Relaxed structures from a DFT study of these cases:
- dichlorobis(cyclopentadienyl)hafnium adsorbed on a full inhibitor layer of acetylacetone (enol) (bound by Hacac + OH* → C5H7O2* + H2O; 3.3 per nm²) on amorphous HfO2 with 6.7 OH per nm²
- the reaction [C5H7O2]* + HfCp2Cl2 → Cl* + [C5H7O2]Hf(C5H5)2Cl* (HfCp2Cl2 = dichlorobis(cyclopentadienyl)hafnium) at a full inhibitor layer of acetylacetone (enol) (bound by Hacac + OH* → C5H7O2* + H2O; 3.3 per nm²) on amorphous HfO2 with 6.7 OH per nm²
- the reaction O-H* + HfCp2Cl2 → O-Hf(C5H5)2Cl* + HCl (HfCp2Cl2 = dichlorobis(cyclopentadienyl)hafnium) at a full inhibitor layer of acetylacetone (enol) (bound by Hacac + OH* → C5H7O2* + H2O; 3.3 per nm²) on amorphous HfO2 with 6.7 OH per nm²
- the reaction O-H* + HfCp2Cl2 → O-Hf(C5H5)Cl2* + CpH (HfCp2Cl2 = dichlorobis(cyclopentadienyl)hafnium) at a full inhibitor layer of acetylacetone (enol) (bound by Hacac + OH* → C5H7O2* + H2O; 3.3 per nm²) on amorphous HfO2 with 6.7 OH per nm²
- dichlorobis(cyclopentadienyl)hafnium adsorbed on a full inhibitor layer of acetylacetone (enol) (bound by Hacac + OH* → C5H7O2* + H2O; 3.3 per nm²), less one molecule per cell, on amorphous HfO2 with 6.7 OH per nm²
- the reaction [C5H7O2]* + HfCp2Cl2 → Cl* + [C5H7O2]Hf(C5H5)2Cl* (HfCp2Cl2 = dichlorobis(cyclopentadienyl)hafnium) at a full inhibitor layer of acetylacetone (enol) (bound by Hacac + OH* → C5H7O2* + H2O; 3.3 per nm²), less one molecule per cell, on amorphous HfO2 with 6.7 OH per nm²
- the reaction O-H* + HfCp2Cl2 → O-Hf(C5H5)Cl2* + CpH (HfCp2Cl2 = dichlorobis(cyclopentadienyl)hafnium) at a full inhibitor layer of acetylacetone (enol) (bound by Hacac + OH* → C5H7O2* + H2O; 3.3 per nm²), less one molecule per cell, on amorphous HfO2 with 6.7 OH per nm²
- the reaction O-H* + HfCp2Cl2 → O-Hf(C5H5)2Cl* + HCl (HfCp2Cl2 = dichlorobis(cyclopentadienyl)hafnium) at a full inhibitor layer of acetylacetone (enol) (bound by Hacac + OH* → C5H7O2* + H2O; 3.3 per nm²), less one molecule per cell, on amorphous HfO2 with 6.7 OH per nm²

They can include metastable forms and reference structures, such as a clean host or a free molecule. Learned potentials proposed many of the starting structures, and made any amorphous part.

A slab (C30Cl2H48Hf29O67), relaxed in r2SCAN+rVV10 with the first 49 atoms held:
176
Lattice="11.0452 0 0 -0.3012 10.8186 0 0 0 35" pbc="T T F"
H 3.936 6.808 6
O 4.147 7.473 6.655
H 0.503 1.544 7.021
H 2.618 3.776 7.005
O 1.034 0.885 7.479
O 1.971 3.436 7.627
H 6.892 8.544 7.691
O 1.544 9.102 7.869
O 9.528 8.735 8.066
Hf 3.057 7.979 8.209
H 4.377 10.627 8.22
O 2.018 6.307 8.3
O 4.565 9.685 8.311
O 6.901 8.257 8.61
Hf -0.088 9.996 8.559
O 10.165 4.413 8.75
Hf 2.333 1.742 8.914
O 4.261 1.958 8.916
Hf 1.026 4.792 8.981
H 6.879 6.044 8.958
O 9.872 0.572 9.287
O 6.962 5.309 9.578
O 7.571 2.533 9.751
Hf 8.725 8.243 9.782
O 1.72 0.124 9.932
Hf 5.617 9.168 10.042
O 1.548 3.061 10.13
Hf 8.717 4.309 10.109
O 3.958 7.954 10.117
Hf 5.618 2.347 10.356
O 9.403 6.454 10.389
O 10.53 9.066 10.431
O 5.564 0.263 10.567
Hf 8.797 1.012 10.78
O 7.66 9.826 10.836
O 0.983 5.385 10.872
O 5.046 4.194 10.951
O 6.887 7.56 10.973
O 9.74 2.813 11.216
Hf 6.206 5.764 11.69
O 1.466 8.172 11.661
Hf 0.733 10.249 11.7
Hf -0.152 6.857 11.828
Hf 0.517 3.438 11.92
O 7.726 4.499 11.956
O 4.279 2.079 12.061
O 6.846 1.814 12.203
Hf 3.387 7.977 12.179
O 5.192 9.052 12.168
O 10.033 0.168 12.205
O 1.044 1.509 12.366
O 4.183 6.155 12.367
O 10.27 5.044 12.574
O 2.814 10.197 12.621
Hf 5.18 0.313 12.69
Hf 4.024 3.96 12.78
O 9.402 8.121 12.776
Hf 7.346 8.684 12.796
O 2.035 4.151 13.162
O 6.797 6.855 13.506
Hf 7.403 3.19 13.588
O 5.764 4.338 13.597
O 6.661 10.439 13.603
O 0.456 9.91 13.711
Hf 10.755 1.071 13.947
O 0.402 6.856 13.882
O 8.821 1.742 14.122
O -0.068 3.144 14.159
O 3.006 8.114 14.28
Hf 10.238 5.112 14.549
O 3.768 2.827 14.563
O 4.422 0.204 14.669
Hf 10.113 8.599 14.696
Hf 2.243 10.116 14.714
O 8.272 4.749 14.755
O 7.946 8.682 14.882
Hf 1.853 3.329 15.048
O 1.515 1.234 15.096
O 6.498 1.877 15.149
Hf 7.945 0.268 15.239
H 5.004 6.66 15.164
O 3.247 5.342 15.318
O 9.625 10.513 15.309
Hf 1.814 6.856 15.365
Hf 7.532 6.648 15.463
O 9.59 6.803 15.573
O 0.773 4.976 15.806
O 0.95 8.657 15.836
Hf 4.692 1.798 15.966
O 5.461 6.538 16.015
H 6.341 3.988 16.697
O 3.202 0.134 16.838
O 8.908 1.675 16.784
O 5.403 3.721 16.76
O 2.954 3.181 16.91
O 6.751 10.513 17.043
Hf 4.095 5.241 17.065
H 0.567 0.093 17.247
O 7.456 5.194 17.151
O 2.569 6.738 17.339
O 8.017 7.782 17.375
H 2.613 3.005 17.798
H 0.923 9.442 17.867
C 2.562 0.265 17.954
C 9.085 1.52 18.017
O 5.166 1.49 18.105
C 0.891 10.517 18.056
H 2.307 7.144 18.166
H 0.056 2.138 18.296
C 7.071 10.581 18.283
H 9.945 3.449 18.353
C 7.805 5.131 18.372
C 8.655 7.402 18.397
H 9.636 9.3 18.478
H 7.325 3.043 18.591
C 10.11 2.415 18.664
O 5.107 6.46 18.679
C 8.37 0.584 18.796
H 6.423 8.66 18.831
C 8.566 6.128 18.969
H 0.438 10.731 19.022
C 3.123 0.871 19.074
C 4.454 1.325 19.129
C 9.529 8.412 19.091
H 5.225 9.908 19.06
C 7.312 3.965 19.167
H 3.476 8.452 19.205
C 6.285 9.683 19.18
H 10.51 7.969 19.283
H 6.259 4.151 19.399
Cl 3.17 4.41 19.485
H 10.105 2.352 19.752
C 4.749 6.829 19.817
H 8.57 0.536 19.859
H 9.009 5.951 19.94
H 2.538 0.903 19.982
C 3.659 7.749 20.011
H 7.865 3.848 20.1
H 9.1 8.704 20.055
H 0.792 5.976 20.233
H 6.563 9.775 20.23
H 6.157 1.53 20.395
C 5.074 1.615 20.465
H 1.988 9.682 20.521
H 4.821 2.647 20.721
H 6.631 6.634 20.72
C 5.592 6.417 20.984
H 1.145 3.516 21.101
H 5.52 5.337 21.11
C 0.36 5.584 21.142
C 2.84 7.809 21.104
H 4.685 0.959 21.244
H 0.823 8.519 21.182
C 1.841 8.906 21.266
C 0.556 4.264 21.61
H 5.31 6.919 21.904
H 10.295 7.298 22.039
C 10.606 6.267 22.083
O 2.859 6.901 22.053
H 4.256 4.126 22.341
H 1.934 9.323 22.272
C 10.89 4.126 22.831
C 10.286 5.363 23.127
Hf 1.735 5.716 23.223
H 2.284 2.612 23.292
C 3.761 4.267 23.29
H 10.834 3.235 23.437
C 2.699 3.479 23.78
H 9.712 5.599 24.009
H 4.733 6.092 24.124
C 4.006 5.302 24.227
Cl 1.047 7.473 24.731
C 2.267 4.039 25.008
C 3.092 5.155 25.288
H 1.462 3.675 25.629
H 2.997 5.81 26.137

A slab (C25Cl2H42Hf29O66), relaxed in r2SCAN+rVV10 with the first 49 atoms held:
164
Lattice="11.0452 0 0 -0.3012 10.8186 0 0 0 32.5" pbc="T T F"
H 3.936 6.808 6
O 4.147 7.473 6.655
H 0.503 1.544 7.021
H 2.618 3.776 7.005
O 1.034 0.885 7.479
O 1.971 3.436 7.627
H 6.892 8.544 7.691
O 1.544 9.102 7.869
O 9.528 8.735 8.066
Hf 3.057 7.979 8.209
H 4.377 10.627 8.22
O 2.018 6.307 8.3
O 4.565 9.685 8.312
O 6.901 8.257 8.61
Hf -0.088 9.996 8.559
O 10.165 4.413 8.75
Hf 2.333 1.742 8.914
O 4.261 1.958 8.916
Hf 1.026 4.792 8.981
H 6.879 6.044 8.958
O 9.872 0.572 9.287
O 6.962 5.309 9.578
O 7.571 2.533 9.751
Hf 8.725 8.243 9.782
O 1.72 0.124 9.932
Hf 5.617 9.168 10.042
O 1.548 3.061 10.13
Hf 8.717 4.309 10.109
O 3.958 7.954 10.117
Hf 5.618 2.347 10.356
O 9.403 6.454 10.389
O 10.53 9.066 10.431
O 5.564 0.263 10.567
Hf 8.797 1.012 10.78
O 7.66 9.826 10.836
O 0.983 5.385 10.872
O 5.046 4.194 10.951
O 6.887 7.56 10.973
O 9.74 2.813 11.216
Hf 6.206 5.764 11.69
O 1.466 8.172 11.661
Hf 0.733 10.249 11.7
Hf -0.152 6.857 11.828
Hf 0.517 3.438 11.92
O 7.726 4.499 11.956
O 4.279 2.079 12.061
O 6.846 1.814 12.203
Hf 3.387 7.977 12.179
O 5.192 9.052 12.168
O 9.975 0.179 12.26
O 1.013 1.496 12.358
O 4.186 6.156 12.379
O 10.286 5.045 12.597
O 2.796 10.201 12.607
Hf 5.13 0.315 12.682
Hf 7.367 8.684 12.745
Hf 4.056 3.937 12.82
O 9.417 8.115 12.772
O 2.067 4.101 13.156
O 6.809 6.87 13.477
O 6.666 10.458 13.492
Hf 7.422 3.199 13.587
O 5.798 4.374 13.598
O 0.441 9.923 13.722
O 0.395 6.862 13.91
Hf 10.761 1.083 13.983
O -0.038 3.157 14.181
O 8.847 1.783 14.277
O 3 8.109 14.265
O 3.847 2.77 14.61
Hf 10.254 5.14 14.58
O 4.409 0.169 14.665
Hf 10.124 8.621 14.707
Hf 2.233 10.115 14.74
O 8.285 4.769 14.769
O 7.942 8.748 14.816
H 5.055 6.277 15.04
Hf 7.869 0.189 15.122
O 1.53 1.223 15.095
O 6.524 1.929 15.052
Hf 1.923 3.324 15.06
O 3.222 5.255 15.307
Hf 7.501 6.68 15.424
Hf 1.86 6.842 15.375
O 9.598 10.54 15.394
O 9.554 6.865 15.615
O 0.783 4.978 15.838
O 0.964 8.65 15.84
O 5.481 6.341 15.914
Hf 4.828 1.675 16.041
O 6.213 10.812 16.641
H 6.479 3.918 16.782
O 3.165 0.071 16.881
O 3.049 3.106 16.918
O 5.549 3.659 16.871
H 6.059 9.92 16.975
Hf 4.14 5.116 17.07
H 0.496 0.168 17.201
O 7.715 5.357 17.227
O 7.405 8.015 17.2
O 2.733 6.784 17.293
H 2.684 2.922 17.794
H 0.755 9.483 17.84
C 2.474 0.252 17.959
H 2.596 7.366 18.042
C 0.774 10.56 18.026
H 9.097 9.883 18.097
O 5.077 1.505 18.243
C 8.152 7.996 18.226
C 8.31 5.554 18.326
H 9.409 3.755 18.58
O 5.146 6.314 18.604
C 8.653 6.826 18.806
C 8.477 9.339 18.817
H 7.566 9.928 18.944
O 3.212 4.498 18.97
H 0.312 10.81 18.979
C 2.972 0.904 19.09
C 8.644 4.323 19.118
C 4.284 1.398 19.209
H 7.758 3.686 19.177
H 5.289 8.832 19.417
C 4.715 6.81 19.688
H 9.248 6.897 19.707
H 9.018 9.274 19.76
H 2.319 0.971 19.949
H 9.008 4.549 20.12
C 2.999 5.103 20.069
H 0.101 8.327 20.077
C 5.403 8.051 20.175
H 6.473 7.853 20.262
C 3.656 6.275 20.44
H 5.049 2.891 20.51
H 0.993 4.566 20.486
C 4.8 1.828 20.555
H 5.727 1.29 20.767
H 2.118 9.879 20.906
C 1.973 4.478 20.965
C 0.585 8.271 21.042
H 2.175 3.41 21.061
H 5.009 8.403 21.126
H 4.085 1.652 21.358
H 3.387 6.751 21.373
C 1.664 9.084 21.478
Cl 0.022 0.783 21.592
H 8.433 7.873 21.648
H 7.984 10.512 21.623
H 1.936 4.943 21.947
H 10.578 6.587 22.046
C 0.289 7.356 22.076
C 8.515 8.539 22.494
C 8.254 9.925 22.487
C 2.01 8.692 22.78
Hf 10.71 9.615 22.948
C 1.146 7.632 23.167
H 2.762 9.147 23.403
C 8.888 8.173 23.818
C 8.478 10.423 23.791
H 8.717 0.637 24.094
H 1.153 7.124 24.12
H 9.141 7.18 24.157
C 8.847 9.336 24.615
Cl 0.665 10.543 24.918
H 9.109 9.397 25.659

A slab (C25Cl2H42Hf29O66), relaxed in r2SCAN+rVV10 with the first 49 atoms held:
164
Lattice="11.0452 0 0 -0.3012 10.8186 0 0 0 32.5" pbc="T T F"
H 3.936 6.808 6
O 4.147 7.473 6.655
H 0.503 1.544 7.021
H 2.618 3.776 7.005
O 1.034 0.885 7.479
O 1.971 3.436 7.627
H 6.892 8.544 7.691
O 1.544 9.102 7.869
O 9.528 8.735 8.066
Hf 3.057 7.979 8.209
H 4.377 10.627 8.22
O 2.018 6.307 8.3
O 4.565 9.685 8.312
O 6.901 8.257 8.61
Hf -0.088 9.996 8.559
O 10.165 4.413 8.75
Hf 2.333 1.742 8.914
O 4.261 1.958 8.916
Hf 1.026 4.792 8.981
H 6.879 6.044 8.958
O 9.872 0.572 9.287
O 6.962 5.309 9.578
O 7.571 2.533 9.751
Hf 8.725 8.243 9.782
O 1.72 0.124 9.932
Hf 5.617 9.168 10.042
O 1.548 3.061 10.13
Hf 8.717 4.309 10.109
O 3.958 7.954 10.117
Hf 5.618 2.347 10.356
O 9.403 6.454 10.389
O 10.53 9.066 10.431
O 5.564 0.263 10.567
Hf 8.797 1.012 10.78
O 7.66 9.826 10.836
O 0.983 5.385 10.872
O 5.046 4.194 10.951
O 6.887 7.56 10.973
O 9.74 2.813 11.216
Hf 6.206 5.764 11.69
O 1.466 8.172 11.661
Hf 0.733 10.249 11.7
Hf -0.152 6.857 11.828
Hf 0.517 3.438 11.92
O 7.726 4.499 11.956
O 4.279 2.079 12.061
O 6.846 1.814 12.203
Hf 3.387 7.977 12.179
O 5.192 9.052 12.168
O 9.976 0.179 12.26
O 1.013 1.496 12.358
O 4.185 6.155 12.379
O 10.285 5.045 12.596
O 2.797 10.201 12.607
Hf 5.131 0.315 12.682
Hf 7.367 8.684 12.745
Hf 4.056 3.937 12.82
O 9.418 8.115 12.773
O 2.067 4.101 13.156
O 6.81 6.869 13.478
O 6.667 10.458 13.491
Hf 7.422 3.199 13.588
O 5.797 4.375 13.598
O 0.442 9.923 13.722
O 0.397 6.86 13.908
Hf 10.761 1.084 13.982
O -0.038 3.157 14.18
O 8.846 1.784 14.276
O 3 8.11 14.266
O 3.847 2.771 14.611
Hf 10.253 5.139 14.579
O 4.411 0.169 14.662
Hf 10.124 8.623 14.707
Hf 2.235 10.115 14.739
O 8.284 4.768 14.771
O 7.942 8.749 14.815
H 5.059 6.264 15.042
Hf 7.869 0.19 15.121
O 1.529 1.225 15.094
O 6.524 1.929 15.052
Hf 1.922 3.324 15.061
O 3.223 5.255 15.31
Hf 7.501 6.682 15.426
Hf 1.86 6.84 15.375
O 9.598 10.54 15.394
O 9.554 6.865 15.613
O 0.782 4.977 15.837
O 0.964 8.648 15.84
O 5.483 6.336 15.916
Hf 4.828 1.674 16.042
O 6.213 10.812 16.641
H 6.48 3.911 16.781
O 3.164 0.07 16.873
O 3.047 3.107 16.922
O 5.55 3.655 16.874
H 6.064 9.92 16.978
Hf 4.142 5.115 17.074
H 0.498 0.219 17.183
O 7.729 5.365 17.232
O 7.404 8.022 17.201
O 2.729 6.778 17.297
H 2.684 2.922 17.798
H 0.722 9.511 17.79
C 2.469 0.249 17.951
H 2.594 7.363 18.044
C 0.762 10.582 18.002
H 9.085 9.913 18.075
O 5.074 1.498 18.244
C 8.168 8.012 18.213
C 8.356 5.57 18.312
H 9.502 3.799 18.535
O 5.147 6.318 18.602
C 8.696 6.848 18.782
C 8.487 9.356 18.804
H 0.6 0.004 18.957
O 3.227 4.491 18.979
H 7.57 9.932 18.952
C 2.974 0.877 19.092
C 8.734 4.345 19.093
C 4.286 1.371 19.212
H 7.866 3.687 19.17
H 5.266 8.839 19.432
C 4.724 6.807 19.692
H 9.319 6.93 19.664
H 9.047 9.295 19.736
H 2.322 0.932 19.953
H 0.262 8.468 20.024
H 9.117 4.576 20.087
C 3.021 5.09 20.083
H 6.486 7.863 20.23
C 5.412 8.05 20.177
H 5.046 2.846 20.539
H 1.031 4.5 20.509
C 3.674 6.265 20.452
C 4.81 1.779 20.562
H 5.745 1.248 20.752
C 2.013 4.451 20.989
C 0.679 8.33 21.011
H 2.247 3.39 21.103
H 5.041 8.385 21.144
H 2.241 9.913 21.103
H 4.106 1.578 21.369
H 3.411 6.736 21.388
Cl 11.002 0.712 21.559
H 8.428 7.802 21.63
C 1.735 9.089 21.582
H 7.941 10.435 21.666
H 10.567 6.611 21.814
H 1.962 4.93 21.964
C 0.288 7.356 21.954
C 8.513 8.452 22.488
C 8.23 9.834 22.514
C 1.977 8.597 22.874
Hf 10.692 9.564 22.942
C 1.066 7.538 23.123
H 2.691 8.99 23.579
C 8.903 8.063 23.799
C 8.46 10.306 23.826
H 0.998 6.96 24.033
H 9.177 7.067 24.111
H 8.685 0.512 24.154
C 8.855 9.206 24.622
Cl 0.623 10.561 24.892
H 9.127 9.248 25.664

A slab (C25Cl2H42Hf29O66), relaxed in r2SCAN+rVV10 with the first 49 atoms held:
164
Lattice="11.0452 0 0 -0.3012 10.8186 0 0 0 32.5" pbc="T T F"
H 3.936 6.808 6
O 4.147 7.473 6.655
H 0.503 1.544 7.021
H 2.618 3.776 7.005
O 1.034 0.885 7.479
O 1.971 3.436 7.627
H 6.892 8.544 7.691
O 1.544 9.102 7.869
O 9.528 8.735 8.066
Hf 3.057 7.979 8.209
H 4.377 10.627 8.22
O 2.018 6.307 8.3
O 4.565 9.685 8.312
O 6.901 8.257 8.61
Hf -0.088 9.996 8.559
O 10.165 4.413 8.75
Hf 2.333 1.742 8.914
O 4.261 1.958 8.916
Hf 1.026 4.792 8.981
H 6.879 6.044 8.958
O 9.872 0.572 9.287
O 6.962 5.309 9.578
O 7.571 2.533 9.751
Hf 8.725 8.243 9.782
O 1.72 0.124 9.932
Hf 5.617 9.168 10.042
O 1.548 3.061 10.13
Hf 8.717 4.309 10.109
O 3.958 7.954 10.117
Hf 5.618 2.347 10.356
O 9.403 6.454 10.389
O 10.53 9.066 10.431
O 5.564 0.263 10.567
Hf 8.797 1.012 10.78
O 7.66 9.826 10.836
O 0.983 5.385 10.872
O 5.046 4.194 10.951
O 6.887 7.56 10.973
O 9.74 2.813 11.216
Hf 6.206 5.764 11.69
O 1.466 8.172 11.661
Hf 0.733 10.249 11.7
Hf -0.152 6.857 11.828
Hf 0.517 3.438 11.92
O 7.726 4.499 11.956
O 4.279 2.079 12.061
O 6.846 1.814 12.203
Hf 3.387 7.977 12.179
O 5.192 9.052 12.168
O 9.976 0.179 12.26
O 1.013 1.497 12.359
O 4.186 6.156 12.38
O 10.286 5.044 12.597
O 2.796 10.202 12.607
Hf 5.13 0.315 12.683
Hf 7.368 8.684 12.745
Hf 4.056 3.936 12.821
O 9.418 8.115 12.773
O 2.066 4.101 13.156
O 6.811 6.869 13.476
O 6.667 10.458 13.491
Hf 7.423 3.199 13.587
O 5.797 4.374 13.599
O 0.442 9.923 13.722
O 0.397 6.861 13.909
Hf 10.762 1.084 13.984
O -0.038 3.157 14.182
O 8.847 1.783 14.276
O 3 8.11 14.264
O 3.847 2.769 14.61
Hf 10.255 5.14 14.58
O 4.41 0.168 14.664
Hf 10.124 8.622 14.707
Hf 2.234 10.115 14.739
O 8.286 4.768 14.771
O 7.942 8.749 14.815
H 5.06 6.265 15.039
Hf 7.868 0.19 15.12
O 1.53 1.223 15.096
O 6.525 1.93 15.051
Hf 1.924 3.324 15.06
O 3.223 5.254 15.306
Hf 7.501 6.68 15.424
Hf 1.861 6.843 15.375
O 9.597 10.54 15.395
O 9.554 6.866 15.614
O 0.784 4.978 15.839
O 0.964 8.65 15.84
O 5.484 6.336 15.913
Hf 4.831 1.674 16.043
O 6.205 10.815 16.636
H 6.482 3.915 16.781
O 3.165 0.069 16.88
O 3.052 3.105 16.92
O 5.552 3.657 16.872
H 6.042 9.923 16.967
Hf 4.141 5.113 17.07
H 0.496 0.158 17.189
O 7.727 5.362 17.23
O 7.401 8.016 17.197
O 2.738 6.786 17.292
H 2.687 2.916 17.795
H 0.754 9.484 17.857
C 2.471 0.256 17.956
H 2.6 7.36 18.047
H 9.072 9.909 18.037
C 0.771 10.564 18.023
O 5.078 1.504 18.245
C 8.166 8.007 18.21
C 8.337 5.566 18.318
H 9.455 3.779 18.556
O 5.153 6.305 18.602
C 8.68 6.843 18.789
C 8.494 9.356 18.785
H 0.606 0.011 18.971
O 3.204 4.507 18.97
H 7.578 9.928 18.953
C 2.966 0.914 19.084
C 8.695 4.341 19.108
C 4.28 1.402 19.208
H 7.816 3.696 19.186
H 5.34 8.821 19.406
C 4.719 6.814 19.679
H 9.291 6.92 19.679
H 9.078 9.301 19.704
H 2.311 0.987 19.941
H 9.077 4.573 20.102
C 2.98 5.13 20.058
H 0.105 8.349 20.129
C 5.428 8.041 20.169
H 6.492 7.819 20.269
H 0.966 4.611 20.448
C 3.642 6.303 20.421
H 5.17 2.843 20.493
C 4.792 1.82 20.559
H 5.636 1.18 20.829
C 1.937 4.527 20.947
H 2.146 9.891 20.91
H 2.131 3.46 21.069
C 0.589 8.312 21.095
H 5.031 8.406 21.116
H 4.031 1.754 21.335
H 3.368 6.79 21.347
C 1.682 9.118 21.504
H 8.111 10.659 21.496
H 8.47 8.008 21.612
Cl 0.179 0.908 21.662
H 1.884 5.012 21.919
H 10.561 6.669 22.147
C 0.284 7.427 22.155
C 8.533 8.694 22.443
C 8.321 10.087 22.386
C 2.027 8.756 22.816
Hf 10.74 9.717 22.969
C 1.152 7.716 23.232
H 2.789 9.217 23.424
C 8.497 10.612 23.689
C 8.833 8.353 23.791
H 8.751 0.836 23.963
H 1.155 7.235 24.199
H 9.034 7.362 24.168
C 8.789 9.538 24.557
Cl 0.658 10.564 24.992
H 8.999 9.617 25.611

A slab (C25ClH41Hf29O66), relaxed in r2SCAN+rVV10 with the first 49 atoms held:
162
Lattice="11.0452 0 0 -0.3012 10.8186 0 0 0 32.5" pbc="T T F"
H 3.936 6.808 6
O 4.147 7.473 6.655
H 0.503 1.544 7.021
H 2.618 3.776 7.005
O 1.034 0.885 7.479
O 1.971 3.436 7.627
H 6.892 8.544 7.691
O 1.544 9.102 7.869
O 9.528 8.735 8.066
Hf 3.057 7.979 8.209
H 4.377 10.627 8.22
O 2.018 6.307 8.3
O 4.565 9.685 8.312
O 6.901 8.257 8.61
Hf -0.088 9.996 8.559
O 10.165 4.413 8.75
Hf 2.333 1.742 8.914
O 4.261 1.958 8.916
Hf 1.026 4.792 8.981
H 6.879 6.044 8.958
O 9.872 0.572 9.287
O 6.962 5.309 9.578
O 7.571 2.533 9.751
Hf 8.725 8.243 9.782
O 1.72 0.124 9.932
Hf 5.617 9.168 10.042
O 1.548 3.061 10.13
Hf 8.717 4.309 10.109
O 3.958 7.954 10.117
Hf 5.618 2.347 10.356
O 9.403 6.454 10.389
O 10.53 9.066 10.431
O 5.564 0.263 10.567
Hf 8.797 1.012 10.78
O 7.66 9.826 10.836
O 0.983 5.385 10.872
O 5.046 4.194 10.951
O 6.887 7.56 10.973
O 9.74 2.813 11.216
Hf 6.206 5.764 11.69
O 1.466 8.172 11.661
Hf 0.733 10.249 11.7
Hf -0.152 6.857 11.828
Hf 0.517 3.438 11.92
O 7.726 4.499 11.956
O 4.279 2.079 12.061
O 6.846 1.814 12.203
Hf 3.387 7.977 12.179
O 5.192 9.052 12.168
O 10 0.183 12.242
O 1.024 1.507 12.367
O 4.186 6.138 12.385
O 10.291 5.032 12.59
O 2.801 10.217 12.578
Hf 5.129 0.306 12.665
Hf 7.377 8.71 12.722
Hf 3.991 3.907 12.839
O 9.402 8.105 12.766
O 2.04 4.102 13.212
O 6.805 6.882 13.435
O 6.685 10.482 13.465
Hf 7.464 3.182 13.585
O 5.773 4.327 13.611
O 0.458 9.899 13.697
O 0.401 6.914 13.92
Hf 10.822 1.089 13.992
O 8.88 1.784 14.212
O 2.955 8.116 14.195
O -0.014 3.154 14.31
O 4.411 0.199 14.622
Hf 10.271 5.167 14.568
Hf 10.151 8.602 14.695
Hf 2.245 10.136 14.689
O 3.793 2.787 14.768
O 8.284 4.769 14.818
O 7.926 8.75 14.816
H 5.587 5.134 14.88
Hf 7.915 0.182 15.089
O 1.585 1.127 15.122
O 6.611 1.999 15.145
Hf 1.885 3.369 15.316
Hf 7.502 6.681 15.315
O 9.612 10.512 15.307
Hf 1.908 6.881 15.485
O 3.148 5.169 15.586
O 9.518 6.868 15.63
O 5.751 5.688 15.718
O 0.738 5.14 15.794
H 4.382 7.837 15.821
O 0.969 8.699 15.878
Hf 4.914 1.638 16.061
O 6.165 10.645 16.449
O 3.862 7.54 16.578
H 9.965 1.748 16.724
H 5.913 9.77 16.762
O 3.667 0.147 17.095
O 4.329 3.424 17.235
Hf 4.302 5.541 17.163
O 7.045 7.529 17.191
O 1.46 3.069 17.326
H 0.279 10.551 17.354
C 10.102 1.314 17.702
O 2.037 6.392 17.669
H 1.893 9.07 17.839
H 10.451 6.306 17.907
H -0.101 7.978 17.937
H 8.924 9.199 17.895
C 11.013 0.285 18.051
H 4.705 3.185 18.097
O 5.816 1.678 18.155
O 6.206 5.186 18.188
C 3.627 10.274 18.152
C 7.46 7.746 18.388
C -0.079 7.052 18.517
H 7.415 9.865 18.47
C 8.129 9.053 18.63
C 2.608 9.31 18.619
C 1.336 6.634 18.707
C 9.501 1.791 18.882
H 8.794 2.603 18.932
C 5.799 0.78 19.048
Hf 0.923 2.315 18.958
H 3.106 8.414 18.97
C 4.737 10.429 18.976
C 6.682 5.586 19.288
O 3.986 5.762 19.305
C 7.302 6.839 19.432
C 10.935 0.113 19.461
H 10.451 7.187 19.465
H 2.098 9.76 19.474
H 8.546 9.133 19.63
H 4.785 9.761 19.827
H 9.514 4.901 19.935
C 10.008 1.043 19.973
Cl 2.996 1.842 20.03
C 1.871 6.529 19.992
H 0.15 10.22 20.048
H 1.118 4.524 20.12
H 7.316 1.765 20.213
C 3.167 6.091 20.229
C 6.523 1.037 20.337
H 7.414 3.915 20.341
H 5.664 4.107 20.414
C 6.61 4.646 20.445
H 7.697 7.109 20.402
C 0.366 3.877 20.572
C 10.041 4.326 20.684
H 6.928 0.115 20.754
H 1.23 6.744 20.834
H 9.775 1.21 21.014
H 5.798 1.433 21.055
H 6.739 5.149 21.402
C 3.656 5.954 21.637
H 4.604 6.485 21.748
C 0.666 3.205 21.824
H 3.851 4.898 21.843
C 9.536 3.877 21.888
H 1.628 2.807 22.107
H 8.53 4.009 22.254
H 2.934 6.325 22.36
C 10.569 3.191 22.59
H 10.469 2.741 23.569
